Relaxed crystal structures

Mg3InTe4 (Pm-3m), relaxed in r2SCAN:
{"group": "Pm-3m", "cell": {"a": 6.034}, "sites": [["In", "1a", 0, 0, 0], ["Mg", "3c", 0, 0.5, 0.5], ["Te", "1b", 0.5, 0.5, 0.5], ["Te", "3d", 0.5, 0, 0]]}

Mg3InTe4 (R-3m), relaxed in r2SCAN:
{"group": "R-3m", "cell": {"a": 4.242, "c": 42.141}, "sites": [["In", "3a", 0, 0, 0], ["Mg", "3b", 0, 0, 0.5], ["Mg", "6c", 0, 0, 0.4188], ["Te", "6c", 0, 0, 0.2879], ["Te", "6c", 0, 0, 0.1262]]}

Mg2InSb2 (P-3m1), relaxed in r2SCAN:
{"group": "P-3m1", "cell": {"a": 4.635, "c": 7.517}, "sites": [["In", "1a", 0, 0, 0], ["Mg", "2d", "1/3", "2/3", 0.6289], ["Sb", "2d", "1/3", "2/3", 0.2398]]}

Mg5InSb4 (P-3m1), relaxed in r2SCAN:
{"group": "P-3m1", "cell": {"a": 4.595, "c": 14.791}, "sites": [["In", "1a", 0, 0, 0], ["Mg", "1b", 0, 0, 0.5], ["Mg", "2d", "1/3", "2/3", 0.3211], ["Mg", "2d", "1/3", "2/3", 0.8099], ["Sb", "2d", "1/3", "2/3", 0.1228], ["Sb", "2d", "1/3", "2/3", 0.6119]]}

Mg5InSb4 (P2/m), relaxed in r2SCAN:
{"group": "P2/m", "cell": {"a": 8.096, "b": 4.539, "c": 7.351, "beta": 89.43}, "sites": [["In", "1a", 0, 0, 0], ["Mg", "1e", 0.5, 0.5, 0], ["Mg", "2m", 0.3363, 0, 0.6241], ["Mg", "2n", 0.8363, 0.5, 0.6395], ["Sb", "2m", 0.3412, 0, 0.2273], ["Sb", "2n", 0.83, 0.5, 0.2399]]}

Mg5InSb4 (Cm), relaxed in r2SCAN:
{"group": "Cm", "cell": {"a": 7.986, "b": 13.865, "c": 14.656, "beta": 90.49}, "sites": [["In", "2a", 0, 0, 0], ["In", "2a", 0.0085, 0, 0.5029], ["In", "2a", 0.3417, 0, 0.3094], ["Mg", "4b", 0.0115, 0.3284, -0.0009], ["Mg", "4b", -0.0038, 0.3385, 0.512], ["Mg", "4b", 0.3463, 0.3345, 0.3173], ["Mg", "2a", 0.3339, 0, 0.8211], ["Mg", "4b", 0.3382, 0.3342, 0.8181], ["Mg", "2a", 0.6801, 0, 0.1831], ["Mg", "4b", 0.6757, 0.3342, 0.1825], ["Mg", "2a", 0.6761, 0, 0.6862], ["Mg", "4b", 0.6662, 0.3341, 0.6867], ["Sb", "2a", 0.347, 0, 0.109], ["Sb", "4b", 0.3401, 0.3308, 0.1177], ["Sb", "2a", 0.3403, 0, 0.6219], ["Sb", "4b", 0.3312, 0.3296, 0.6176], ["Sb", "2a", 0.6712, 0, 0.3865], ["Sb", "4b", 0.684, 0.3317, 0.3846], ["Sb", "2a", 0.6667, 0, 0.8857], ["Sb", "4b", 0.6741, 0.3306, 0.8858]]}

Mg5InSb4 (P-3m1), relaxed in MS2:
{"group": "P-3m1", "cell": {"a": 4.587, "c": 14.683}, "sites": [["In", "1a", 0, 0, 0], ["Mg", "1b", 0, 0, 0.5], ["Mg", "2d", "1/3", "2/3", 0.3201], ["Mg", "2d", "1/3", "2/3", 0.8106], ["Sb", "2d", "1/3", "2/3", 0.1195], ["Sb", "2d", "1/3", "2/3", 0.6103]]}
